Relaxed structures from a DFT study of CH on S's site in free-standing monolayer 1T-SnS2

They can include metastable forms and reference structures, such as a clean host or a free molecule. Learned potentials proposed many of the starting structures, and made any amorphous part.

A slab (CHS71Sn36, charge +2, net moment 1 μB), relaxed in r2SCAN+rVV10:
109
Lattice="21.931 0 0 -10.9655 18.9928 0 0 0 19" pbc="T T F"
S 0.13 4.241 7.584
S 20.03 0.898 7.736
S 3.845 4.291 7.663
S 14.518 4.26 7.74
S -1.833 7.409 7.74
S 18.261 4.128 7.76
S 1.865 7.404 7.762
S 5.535 7.415 7.806
S 12.79 7.398 7.846
S 16.449 7.37 7.816
S 7.325 10.547 7.848
S 0 10.575 7.836
S 3.663 10.56 7.843
S 5.444 1.044 7.934
S 9.133 1.048 7.941
S 12.808 1.043 7.935
S 7.364 4.213 7.866
S 10.962 4.209 7.883
S 9.162 7.387 7.851
S 10.982 10.549 7.865
S -3.666 10.576 7.856
S 14.625 10.564 7.879
S -1.842 13.741 7.911
S 1.822 13.736 7.898
S 5.47 13.707 7.876
S 9.149 13.679 7.855
S 12.796 13.75 7.921
S -5.501 13.755 7.929
S 7.284 16.831 7.875
S -0.007 16.89 7.943
S 3.657 16.896 7.936
S 16.507 1.048 7.955
S 1.665 1.081 8.004
S -7.357 16.93 7.983
S -3.681 16.895 7.955
S 10.961 16.934 7.971
Sn -1.663 3.177 8.86
Sn 2.081 3.298 8.985
Sn 16.261 3.242 9.099
Sn -3.626 6.347 9.23
Sn 0.012 6.39 9.171
Sn 3.711 6.387 9.226
Sn 5.564 3.17 9.326
Sn 7.342 6.344 9.313
Sn 10.971 6.339 9.332
Sn 14.608 6.364 9.285
Sn -5.474 9.511 9.318
Sn -1.826 9.521 9.281
Sn 1.834 9.522 9.284
Sn 5.497 9.505 9.308
Sn 9.151 9.495 9.328
Sn 12.802 9.5 9.335
Sn 7.301 12.627 9.33
Sn 3.65 12.656 9.342
Sn 9.133 15.72 9.327
Sn 7.352 18.875 9.349
Sn 9.153 3.166 9.38
Sn 12.749 3.159 9.354
Sn 10.982 12.635 9.35
Sn -7.315 12.674 9.377
Sn -3.663 12.678 9.37
Sn -0.006 12.673 9.352
Sn -5.5 15.842 9.431
Sn -1.839 15.829 9.411
Sn 1.818 15.82 9.398
Sn 5.475 15.785 9.373
Sn 12.76 15.839 9.436
Sn -3.663 18.989 9.415
Sn -0.01 18.981 9.413
Sn 3.645 18.968 9.426
Sn 3.626 0.01 9.46
Sn 21.763 0.013 9.502
S -1.769 5.187 10.544
C 20.77 1.904 10.627
S 1.782 5.18 10.601
S 3.59 2.222 10.744
S 16.526 5.174 10.68
S 5.46 5.292 10.741
S -3.627 8.396 10.742
S 0.008 8.403 10.715
S 3.637 8.407 10.749
S 14.701 2.161 10.786
S 9.148 5.289 10.812
S 12.838 5.274 10.78
S 7.311 8.434 10.783
S 10.983 8.432 10.799
S 14.66 8.407 10.787
S -5.477 11.591 10.823
S -1.825 11.58 10.802
S 1.824 11.585 10.797
S 5.471 11.572 10.8
S 9.138 11.586 10.801
S 12.806 11.579 10.827
S 7.296 14.705 10.812
S 10.95 14.716 10.846
S 3.656 14.76 10.843
S 7.307 2.132 10.855
S 10.982 2.119 10.863
S -7.333 14.789 10.881
S -3.664 14.768 10.872
S -0.003 14.759 10.857
S 9.083 17.702 10.879
S -1.836 17.942 10.884
S 1.83 17.938 10.885
S -9.217 18.034 10.916
S -5.504 17.968 10.903
S 5.521 17.955 10.853
S 19.168 1.615 11.204
H -0.56 2.368 11.416

A slab (CHS71Sn36, net moment 1 μB), relaxed in r2SCAN+rVV10:
109
Lattice="21.931 0 0 -10.9655 18.9928 0 0 0 19" pbc="T T F"
S 1.862 1.012 7.722
S -0.009 4.288 7.677
S 20.072 1.025 7.771
S 5.497 1.053 7.832
S 3.65 4.218 7.79
S 7.305 4.218 7.847
S 18.292 4.212 7.833
S -1.846 7.408 7.805
S 1.842 7.409 7.806
S 5.483 7.384 7.84
S 16.446 7.383 7.845
S -3.659 10.56 7.847
S 0.002 10.565 7.84
S -7.309 16.865 7.834
S 9.143 1.056 7.867
S 12.797 1.055 7.875
S 16.447 1.054 7.863
S 10.967 4.217 7.866
S 14.631 4.216 7.863
S 9.137 7.384 7.858
S 12.792 7.383 7.859
S 3.661 10.56 7.855
S 7.311 10.553 7.862
S 10.964 10.551 7.862
S 14.619 10.551 7.855
S -5.482 13.717 7.855
S -1.825 13.723 7.859
S 1.833 13.724 7.866
S 5.486 13.722 7.871
S 9.141 13.725 7.87
S 12.789 13.719 7.86
S -3.65 16.882 7.855
S 0.005 16.887 7.871
S 3.659 16.885 7.874
S 7.313 16.877 7.865
S 10.967 16.906 7.87
Sn 1.75 3.136 9.139
Sn -1.743 3.153 9.232
Sn -0.003 6.336 9.224
Sn 3.646 -0.002 9.266
Sn 7.308 -0.001 9.321
Sn 10.968 0.002 9.339
Sn 14.63 0.002 9.341
Sn 18.295 0.008 9.315
Sn 0.019 0.062 9.309
Sn 5.455 3.159 9.29
Sn 9.13 3.165 9.326
Sn 12.801 3.166 9.333
Sn 16.477 3.163 9.321
Sn -3.643 6.322 9.292
Sn 3.638 6.316 9.277
Sn 7.302 6.326 9.312
Sn 10.965 6.329 9.325
Sn 14.627 6.327 9.32
Sn -5.48 9.493 9.314
Sn -1.827 9.5 9.298
Sn 1.826 9.5 9.302
Sn 5.479 9.491 9.318
Sn 9.136 9.494 9.325
Sn 12.794 9.495 9.323
Sn -7.311 12.664 9.321
Sn -3.655 12.664 9.32
Sn 0.001 12.665 9.322
Sn 3.658 12.665 9.332
Sn 7.313 12.665 9.332
Sn 10.966 12.665 9.33
Sn -9.142 15.837 9.321
Sn -5.484 15.83 9.316
Sn -1.827 15.83 9.329
Sn 1.832 15.831 9.338
Sn 5.49 15.833 9.34
Sn 9.147 15.844 9.337
C -0.04 2.07 10.227
S 3.561 2.113 10.708
S 1.776 5.211 10.688
S -1.787 5.263 10.717
S 0.002 8.421 10.741
S 7.276 2.115 10.78
S 10.96 2.115 10.799
S 14.64 2.118 10.798
S 18.337 2.116 10.761
S 5.45 5.262 10.757
S 9.125 5.274 10.787
S 12.797 5.277 10.792
S 16.469 5.276 10.777
S -3.643 8.43 10.766
S 3.638 8.412 10.766
S 7.301 8.431 10.784
S 10.964 8.438 10.79
S 14.627 8.438 10.784
S -5.48 11.603 10.784
S -1.826 11.601 10.78
S 1.827 11.599 10.785
S 5.48 11.596 10.794
S 9.138 11.602 10.795
S 12.796 11.605 10.79
S -7.31 14.776 10.783
S -3.658 14.774 10.788
S 0 14.772 10.795
S 3.659 14.772 10.802
S 7.317 14.774 10.801
S 10.972 14.776 10.796
S -1.833 17.941 10.796
S 1.831 17.941 10.805
S 5.497 17.947 10.796
S -9.12 17.957 10.763
S -5.497 17.95 10.766
S 9.144 17.959 10.786
H -0.039 2.107 11.323

A slab (CHS71Sn36, net moment 1 μB), relaxed in r2SCAN+rVV10:
109
Lattice="21.931 0 0 -10.9655 18.9928 0 0 0 19" pbc="T T F"
S 0.002 4.295 7.671
S 1.855 1.017 7.766
S 20.077 1.015 7.757
S 3.643 4.215 7.819
S 18.286 4.215 7.811
S -1.845 7.412 7.804
S 1.847 7.412 7.804
S 5.485 7.383 7.846
S 16.447 7.384 7.846
S 0 10.568 7.838
S 3.662 10.561 7.85
S 5.485 1.053 7.86
S 9.136 1.057 7.878
S 12.794 1.057 7.877
S 16.444 1.054 7.854
S 7.301 4.216 7.864
S 10.966 4.217 7.873
S 14.63 4.217 7.861
S 9.138 7.382 7.865
S 12.794 7.382 7.865
S -3.662 10.562 7.851
S 7.313 10.551 7.862
S 10.966 10.551 7.868
S 14.619 10.552 7.864
S -5.486 13.722 7.867
S -1.83 13.726 7.862
S 1.83 13.726 7.861
S 5.486 13.721 7.864
S 9.144 13.722 7.871
S 12.789 13.722 7.873
S -7.314 16.875 7.862
S -3.657 16.886 7.871
S -0.001 16.89 7.872
S 3.656 16.886 7.867
S 7.314 16.873 7.856
S 10.966 16.909 7.888
Sn -1.74 3.145 9.175
Sn 1.739 3.149 9.191
Sn 0.001 6.341 9.218
Sn 3.638 0.004 9.309
Sn 7.303 0.002 9.34
Sn 10.966 0.003 9.344
Sn 14.628 0.001 9.336
Sn 18.292 0.003 9.299
Sn -0.002 0.055 9.343
Sn 5.451 3.162 9.316
Sn 9.129 3.166 9.338
Sn 12.802 3.166 9.336
Sn 16.48 3.162 9.311
Sn -3.639 6.319 9.285
Sn 3.64 6.32 9.288
Sn 7.303 6.327 9.322
Sn 10.966 6.329 9.332
Sn 14.63 6.327 9.321
Sn -5.478 9.492 9.319
Sn -1.826 9.503 9.299
Sn 1.827 9.503 9.298
Sn 5.479 9.492 9.318
Sn 9.137 9.494 9.329
Sn 12.795 9.494 9.33
Sn -7.312 12.663 9.332
Sn -3.657 12.666 9.327
Sn 0 12.667 9.32
Sn 3.657 12.666 9.324
Sn 7.312 12.663 9.329
Sn 10.966 12.664 9.337
Sn -9.145 15.838 9.342
Sn -5.488 15.832 9.336
Sn -1.83 15.832 9.335
Sn 1.83 15.832 9.333
Sn 5.488 15.832 9.331
Sn 9.144 15.838 9.339
C 0.008 2.063 10.234
S 3.572 2.119 10.747
S 18.365 2.118 10.737
S -1.776 5.234 10.699
S 1.778 5.243 10.704
S 0 8.423 10.738
S 7.282 2.118 10.799
S 10.967 2.115 10.806
S 14.652 2.117 10.795
S 5.454 5.272 10.774
S 9.13 5.276 10.797
S 12.803 5.276 10.796
S 16.479 5.269 10.771
S -3.637 8.421 10.767
S 3.639 8.424 10.767
S 7.301 8.435 10.788
S 10.966 8.438 10.796
S 14.631 8.434 10.789
S -5.478 11.598 10.792
S -1.825 11.602 10.781
S 1.826 11.602 10.78
S 5.479 11.6 10.789
S 9.135 11.602 10.797
S 12.796 11.602 10.798
S -7.311 14.771 10.8
S -3.657 14.773 10.798
S 0.001 14.772 10.795
S 3.658 14.774 10.795
S 7.31 14.771 10.796
S 10.965 14.772 10.807
S -9.128 17.949 10.795
S -5.495 17.948 10.793
S -1.831 17.941 10.805
S 1.832 17.941 10.803
S 5.497 17.948 10.786
S 9.124 17.949 10.791
H 0.008 2.128 11.329

A slab (CHS71Sn36, net moment 1 μB), relaxed in r2SCAN+rVV10:
109
Lattice="21.931 0 0 -10.9655 18.9928 0 0 0 19" pbc="T T F"
S 0.159 4.302 7.618
S 19.988 0.859 7.716
S 3.861 4.296 7.75
S -1.847 7.438 7.836
S 18.279 4.203 7.858
S 1.866 7.418 7.853
S 5.548 7.408 7.91
S -3.681 10.595 7.943
S -0.002 10.589 7.919
S 3.664 10.556 7.935
S 9.154 13.664 7.948
S 7.265 16.789 7.948
S 5.437 1.048 8.023
S 7.384 4.209 7.982
S 12.832 7.35 8.022
S 9.19 7.367 7.986
S 16.444 7.373 7.967
S 7.334 10.533 7.951
S 10.994 10.529 7.979
S 14.627 10.562 7.983
S 1.811 13.73 7.985
S 5.46 13.692 7.966
S 12.789 13.75 8.01
S -5.511 13.764 8.011
S -1.852 13.753 7.991
S -3.692 16.903 8.041
S -0.027 16.899 8.041
S 3.63 16.881 8.04
S 9.131 1.048 8.056
S 12.792 1.05 8.09
S 16.427 0.989 8.059
S 1.648 1.084 8.088
S 11.023 4.195 8.062
S 14.66 4.18 8.093
S -7.37 16.936 8.061
S 10.962 16.945 8.059
Sn -1.668 3.159 8.826
Sn 2.052 3.309 9.034
Sn -0.013 6.391 9.256
Sn 3.702 6.384 9.317
Sn 5.555 3.167 9.419
Sn -3.616 6.329 9.377
Sn 7.353 6.335 9.426
Sn -5.471 9.5 9.426
Sn -1.833 9.522 9.362
Sn 1.828 9.521 9.369
Sn 5.498 9.499 9.405
Sn 9.164 9.483 9.44
Sn 7.301 12.628 9.42
Sn 10.983 12.636 9.445
Sn -3.673 12.683 9.447
Sn -0.013 12.676 9.431
Sn 3.647 12.656 9.431
Sn 9.127 15.741 9.406
Sn 7.31 18.888 9.383
Sn 3.576 0.024 9.534
Sn 7.287 0.003 9.509
Sn 9.177 3.16 9.509
Sn 11.007 6.317 9.497
Sn 14.665 6.316 9.504
Sn 12.82 9.482 9.457
Sn 14.607 12.678 9.462
Sn -1.848 15.838 9.495
Sn 1.814 15.823 9.49
Sn 5.468 15.791 9.466
Sn -5.522 15.856 9.51
Sn 12.732 15.864 9.522
Sn -0.004 18.986 9.534
Sn 21.658 0.05 9.621
Sn 12.828 3.143 9.571
Sn 16.484 3.142 9.563
Sn 3.655 18.97 9.557
C 20.672 1.927 10.561
S -1.737 5.231 10.648
S 1.792 5.192 10.673
S 3.573 2.236 10.816
S 5.458 5.292 10.835
S -3.61 8.444 10.846
S 0.025 8.423 10.798
S 3.64 8.408 10.838
S 9.137 5.289 10.945
S 7.31 8.431 10.887
S 10.978 8.439 10.93
S 14.657 8.448 10.925
S -5.481 11.611 10.909
S -1.827 11.599 10.879
S 1.822 11.585 10.879
S 5.468 11.562 10.889
S 9.138 11.579 10.896
S 12.801 11.59 10.923
S 3.65 14.732 10.934
S 7.288 14.679 10.896
S 10.943 14.706 10.93
S -3.678 14.776 10.948
S -0.019 14.751 10.939
S 5.509 17.898 10.95
S 7.287 2.132 10.957
S 10.957 2.105 11.009
S 12.827 5.282 10.991
S 16.546 5.369 10.959
S -7.348 14.796 10.957
S 9.006 17.67 10.956
S -1.857 17.936 10.98
S 1.809 17.905 10.996
S -9.235 18.028 10.994
S -5.531 17.98 10.979
S 18.966 1.698 11.093
S 14.594 2.057 11.062
H -0.716 2.404 11.382

A slab (CHS71Sn36, charge +1), relaxed in r2SCAN+rVV10:
109
Lattice="21.931 0 0 -10.9655 18.9928 0 0 0 19" pbc="T T F"
S 0.152 4.292 7.59
S 20.002 0.839 7.729
S 3.858 4.294 7.731
S 18.264 4.151 7.811
S -1.841 7.444 7.782
S 1.871 7.416 7.819
S 14.605 4.214 7.912
S 5.545 7.411 7.881
S 9.181 7.375 7.943
S 16.455 7.371 7.905
S 7.333 10.538 7.928
S -3.677 10.596 7.919
S -0.003 10.59 7.888
S 3.666 10.556 7.906
S 5.466 13.69 7.944
S 9.153 13.674 7.947
S 7.272 16.801 7.946
S 5.431 1.044 8.022
S 9.131 1.05 8.029
S 12.806 1.043 8.03
S 16.469 1.03 8.018
S 7.378 4.208 7.953
S 11 4.199 7.99
S 12.816 7.375 7.952
S 10.992 10.54 7.958
S 14.623 10.566 7.963
S 1.814 13.733 7.957
S -5.515 13.77 8.01
S -1.854 13.754 7.977
S 12.789 13.756 8.017
S -3.696 16.903 8.036
S -0.02 16.895 8.015
S 3.639 16.878 7.995
S 1.622 1.086 8.117
S -7.376 16.942 8.08
S 10.956 16.95 8.087
Sn -1.649 3.141 8.822
Sn 2.059 3.311 9.025
Sn -0.006 6.391 9.208
Sn 16.402 3.185 9.292
Sn -3.603 6.348 9.304
Sn 3.706 6.385 9.29
Sn -1.829 9.528 9.33
Sn 1.83 9.522 9.338
Sn 5.56 3.168 9.405
Sn 7.35 6.337 9.393
Sn 10.996 6.325 9.43
Sn 14.647 6.332 9.398
Sn -5.471 9.511 9.393
Sn 5.498 9.499 9.38
Sn 9.16 9.487 9.412
Sn 12.815 9.488 9.425
Sn 7.301 12.623 9.407
Sn 10.982 12.635 9.443
Sn -3.672 12.688 9.437
Sn -0.011 12.676 9.408
Sn 3.647 12.652 9.405
Sn 9.128 15.733 9.42
Sn 5.471 15.779 9.44
Sn 7.332 18.876 9.405
Sn 7.287 0.002 9.498
Sn 9.175 3.163 9.468
Sn 12.809 3.15 9.468
Sn 14.606 12.683 9.461
Sn -1.848 15.836 9.482
Sn 1.816 15.819 9.458
Sn -5.521 15.857 9.517
Sn 12.731 15.863 9.542
Sn -0.007 18.982 9.496
Sn 3.655 18.955 9.496
Sn 3.579 0.026 9.556
Sn 21.656 0.048 9.659
C 20.648 1.928 10.571
S -1.757 5.232 10.584
S 1.778 5.186 10.647
S 3.585 2.246 10.814
S 16.56 5.204 10.797
S 5.461 5.296 10.812
S -3.62 8.423 10.804
S 0.013 8.416 10.759
S 3.634 8.405 10.811
S 7.311 2.136 10.936
S 14.731 2.124 10.908
S 9.155 5.285 10.9
S 12.852 5.27 10.894
S 7.312 8.427 10.859
S 10.991 8.424 10.889
S 14.673 8.41 10.875
S -5.479 11.601 10.895
S -1.826 11.588 10.858
S 1.82 11.583 10.853
S 5.464 11.559 10.868
S 9.136 11.571 10.884
S 12.809 11.57 10.913
S 3.644 14.741 10.904
S 7.28 14.677 10.889
S 10.94 14.699 10.944
S -3.671 14.775 10.944
S -0.009 14.757 10.917
S 5.492 17.911 10.913
S 18.906 1.743 11.05
S 10.997 2.113 10.953
S -7.343 14.794 10.968
S 9.006 17.664 10.979
S -1.845 17.943 10.96
S 1.822 17.925 10.955
S -9.244 18.039 11.019
S -5.52 17.98 10.985
H -0.765 2.399 11.41

A slab (CHS71Sn36, charge +1), relaxed in r2SCAN+rVV10:
109
Lattice="21.931 0 0 -10.9655 18.9928 0 0 0 19" pbc="T T F"
S 20.044 1.014 7.677
S 1.886 1.053 7.809
S 16.415 1.062 7.821
S 18.278 4.226 7.819
S 0.035 4.274 7.776
S 7.301 16.851 7.815
S 10.971 16.884 7.839
S 5.476 1.058 7.919
S 9.124 1.053 7.916
S 12.777 1.058 7.886
S 3.645 4.215 7.912
S 7.307 4.222 7.906
S 10.968 4.226 7.898
S 14.624 4.231 7.873
S -1.825 7.394 7.901
S 1.835 7.385 7.888
S 5.487 7.382 7.896
S 9.147 7.388 7.902
S 12.803 7.391 7.906
S 16.456 7.384 7.9
S -0.008 10.55 7.918
S 3.648 10.545 7.893
S 7.317 10.549 7.887
S -3.656 10.553 7.939
S 10.978 10.554 7.904
S 14.627 10.555 7.924
S -5.485 13.726 7.948
S -1.842 13.717 7.936
S 1.81 13.711 7.901
S 5.477 13.705 7.871
S 9.149 13.713 7.87
S 12.798 13.727 7.907
S -7.307 16.894 7.927
S -3.668 16.885 7.94
S -0.02 16.879 7.912
S 3.634 16.875 7.862
Sn 21.887 0.065 9.198
Sn -1.774 3.105 9.153
Sn 7.292 18.979 9.228
Sn 16.461 3.154 9.306
Sn -3.638 6.312 9.344
Sn 0.011 6.328 9.343
Sn 7.31 12.666 9.339
Sn 5.472 15.824 9.314
Sn 9.131 15.837 9.31
Sn 3.647 18.985 9.323
Sn 3.648 0.015 9.389
Sn 7.308 0.003 9.403
Sn 10.962 -0.001 9.371
Sn 1.802 3.17 9.364
Sn 5.48 3.176 9.379
Sn 9.14 3.17 9.367
Sn 12.799 3.164 9.351
Sn 3.662 6.331 9.367
Sn 7.315 6.335 9.368
Sn 10.971 6.332 9.371
Sn 14.629 6.327 9.367
Sn -5.478 9.492 9.39
Sn -1.823 9.498 9.398
Sn 1.828 9.498 9.373
Sn 5.486 9.498 9.352
Sn 9.141 9.5 9.365
Sn 12.797 9.499 9.385
Sn -7.314 12.668 9.393
Sn -3.655 12.664 9.415
Sn -0.001 12.662 9.391
Sn 3.653 12.661 9.351
Sn 10.965 12.669 9.365
Sn -9.152 15.848 9.36
Sn -5.484 15.833 9.421
Sn -1.83 15.829 9.405
Sn 1.823 15.826 9.359
C 0.071 2.109 10.227
S 18.362 2.087 10.705
S 9.138 17.997 10.716
S 3.643 2.114 10.842
S 7.309 2.121 10.848
S 10.978 2.114 10.832
S 14.657 2.103 10.797
S -1.779 5.163 10.76
S 16.483 5.24 10.802
S 1.816 5.282 10.823
S 5.484 5.283 10.84
S 9.144 5.277 10.836
S 12.81 5.266 10.828
S -3.64 8.4 10.849
S 0.002 8.421 10.836
S 3.659 8.442 10.828
S 7.312 8.448 10.829
S 10.969 8.443 10.839
S 14.632 8.429 10.845
S 1.837 11.605 10.839
S 5.488 11.615 10.815
S 9.134 11.622 10.822
S 12.787 11.618 10.846
S 3.666 14.778 10.81
S 7.313 14.798 10.789
S 10.947 14.807 10.809
S 1.84 17.942 10.82
S 5.504 17.95 10.756
S -9.209 18.016 10.794
S -5.487 11.602 10.87
S -1.822 11.602 10.868
S -7.341 14.799 10.862
S -3.657 14.776 10.879
S 0.01 14.775 10.853
S -1.823 17.946 10.86
S -5.499 17.95 10.868
H 0.024 2.057 11.323

A slab (CHS71Sn36, charge +2, net moment 1 μB), relaxed in HSE06:
109
Lattice="21.9573 0 0 -10.9787 19.0156 0 0 0 19" pbc="T T F"
S 0.114 4.236 7.601
S 20.044 0.897 7.746
S 3.85 4.303 7.652
S 14.521 4.275 7.722
S 18.287 4.127 7.779
S -1.839 7.416 7.754
S 1.857 7.409 7.771
S 5.536 7.429 7.804
S 9.167 7.401 7.846
S 12.8 7.413 7.84
S 16.47 7.377 7.822
S -0.005 10.586 7.844
S 3.66 10.572 7.846
S 7.328 10.563 7.848
S 5.448 1.046 7.93
S 9.14 1.049 7.933
S 12.819 1.045 7.927
S 7.367 4.222 7.857
S 10.969 4.219 7.872
S -3.673 10.588 7.863
S 10.991 10.566 7.865
S 14.641 10.577 7.881
S 5.47 13.722 7.878
S 9.156 13.697 7.858
S -5.51 13.772 7.933
S -1.848 13.757 7.915
S 1.82 13.752 7.901
S 12.809 13.766 7.924
S 7.289 16.844 7.874
S -0.01 16.909 7.94
S 3.66 16.917 7.937
S 1.661 1.088 8.011
S 16.529 1.055 7.964
S -3.69 16.914 7.954
S -7.37 16.954 7.987
S 10.971 16.952 7.975
Sn -1.67 3.171 8.872
Sn 2.091 3.307 8.96
Sn 16.257 3.257 9.068
Sn -3.634 6.355 9.229
Sn 0.006 6.396 9.172
Sn 3.714 6.398 9.209
Sn 5.572 3.173 9.304
Sn 12.753 3.164 9.327
Sn 10.979 6.35 9.308
Sn 7.347 6.354 9.291
Sn 14.618 6.378 9.264
Sn -5.485 9.524 9.307
Sn -1.832 9.532 9.275
Sn 1.832 9.534 9.275
Sn 5.499 9.518 9.294
Sn 9.158 9.509 9.311
Sn 12.813 9.515 9.318
Sn 7.306 12.643 9.317
Sn -0.01 12.689 9.341
Sn 3.65 12.671 9.33
Sn 10.993 12.652 9.338
Sn 9.142 15.738 9.316
Sn 7.361 18.885 9.333
Sn 3.629 0.013 9.447
Sn 9.16 3.171 9.353
Sn -7.327 12.691 9.363
Sn -3.671 12.695 9.36
Sn -1.845 15.849 9.396
Sn 1.816 15.841 9.382
Sn 5.477 15.802 9.359
Sn -5.51 15.862 9.418
Sn 12.773 15.859 9.423
Sn -3.67 19.013 9.394
Sn -0.014 19.005 9.389
Sn 3.645 18.994 9.407
Sn 21.783 0.008 9.491
S -1.776 5.197 10.53
C 20.808 1.884 10.615
S 1.791 5.18 10.571
S 16.53 5.178 10.646
S 3.603 2.229 10.707
S 14.702 2.171 10.744
S 5.465 5.298 10.704
S 12.847 5.282 10.738
S -3.639 8.41 10.719
S 0.006 8.416 10.694
S 3.64 8.418 10.719
S 7.316 8.444 10.749
S 7.318 2.136 10.817
S 10.988 2.124 10.822
S 9.156 5.296 10.772
S 10.992 8.442 10.764
S 14.67 8.419 10.755
S -5.488 11.607 10.795
S -1.831 11.596 10.777
S 1.823 11.601 10.77
S 5.474 11.587 10.771
S 9.146 11.6 10.771
S 12.818 11.594 10.797
S 7.299 14.723 10.784
S 10.962 14.735 10.819
S -3.671 14.789 10.843
S -0.007 14.78 10.827
S 3.656 14.779 10.813
S -1.84 17.967 10.848
S 1.827 17.964 10.849
S 5.524 17.98 10.821
S -7.344 14.809 10.851
S 9.088 17.723 10.855
S -5.511 17.993 10.871
S -9.231 18.058 10.885
S 19.228 1.569 11.215
H -0.539 2.341 11.399

A slab (CHS71Sn36, charge +1), relaxed in HSE06:
109
Lattice="21.9573 0 0 -10.9787 19.0156 0 0 0 19" pbc="T T F"
S 0.133 4.288 7.604
S 20.02 0.832 7.739
S 3.862 4.307 7.722
S 18.289 4.144 7.834
S 1.86 7.421 7.825
S -1.849 7.45 7.795
S 7.379 4.218 7.95
S 14.59 4.237 7.885
S 5.544 7.427 7.878
S 9.183 7.392 7.939
S 12.823 7.393 7.947
S 16.477 7.375 7.914
S -3.684 10.607 7.927
S -0.011 10.603 7.895
S 3.662 10.572 7.908
S 7.335 10.559 7.928
S 5.466 13.714 7.949
S 5.436 1.048 8.022
S 12.815 1.047 8.028
S 16.49 1.037 8.032
S 9.137 1.054 8.027
S 10.999 4.211 7.983
S 10.999 10.56 7.957
S 14.64 10.578 7.965
S 9.158 13.701 7.953
S -5.524 13.787 8.014
S -1.861 13.771 7.982
S 1.81 13.753 7.961
S 12.803 13.775 8.019
S 7.275 16.833 7.964
S -3.704 16.924 8.039
S -0.025 16.917 8.017
S 3.639 16.905 8.003
S 1.621 1.093 8.13
S -7.388 16.967 8.086
S 10.966 16.975 8.098
Sn -1.654 3.119 8.829
Sn 2.067 3.321 8.999
Sn 16.373 3.207 9.243
Sn -0.014 6.394 9.206
Sn -3.608 6.353 9.308
Sn 3.705 6.397 9.273
Sn -1.835 9.538 9.325
Sn 1.825 9.535 9.326
Sn 5.564 3.173 9.39
Sn 12.802 3.158 9.446
Sn 10.999 6.34 9.41
Sn 7.351 6.351 9.375
Sn 14.652 6.35 9.378
Sn -5.48 9.524 9.383
Sn 5.498 9.516 9.363
Sn 9.164 9.505 9.396
Sn 12.824 9.506 9.408
Sn 7.304 12.645 9.396
Sn -3.681 12.704 9.428
Sn -0.016 12.694 9.398
Sn 3.646 12.671 9.391
Sn 10.992 12.656 9.429
Sn 14.621 12.699 9.447
Sn 1.812 15.842 9.447
Sn 5.474 15.804 9.435
Sn 9.137 15.756 9.416
Sn 7.346 18.907 9.419
Sn 3.581 0.031 9.546
Sn 7.292 0.005 9.482
Sn 9.175 3.17 9.45
Sn -5.531 15.878 9.505
Sn -1.855 15.857 9.47
Sn 12.746 15.883 9.533
Sn -0.014 19.007 9.479
Sn 3.652 18.983 9.487
Sn 21.681 0.038 9.664
C 20.692 1.907 10.563
S -1.762 5.242 10.574
S 1.786 5.188 10.616
S 0.01 8.429 10.736
S 3.596 2.255 10.781
S 16.559 5.199 10.76
S 5.463 5.306 10.778
S -3.632 8.435 10.784
S 3.636 8.418 10.78
S 7.316 8.441 10.826
S 14.682 8.422 10.844
S -1.833 11.604 10.833
S 1.818 11.601 10.825
S 5.465 11.576 10.839
S 7.318 2.142 10.905
S 10.998 2.121 10.92
S 14.726 2.143 10.866
S 9.159 5.296 10.865
S 12.857 5.281 10.854
S 10.997 8.439 10.855
S -5.491 11.616 10.868
S 9.143 11.588 10.854
S 12.821 11.586 10.883
S 7.282 14.696 10.867
S 10.955 14.714 10.919
S -7.352 14.811 10.939
S -3.679 14.795 10.917
S -0.014 14.778 10.89
S 3.642 14.763 10.877
S 5.488 17.941 10.894
S -1.851 17.968 10.93
S 1.816 17.953 10.926
S 9.018 17.674 10.972
S -5.527 18.005 10.957
S -9.251 18.058 10.995
S 18.964 1.713 11.061
H -0.737 2.375 11.396
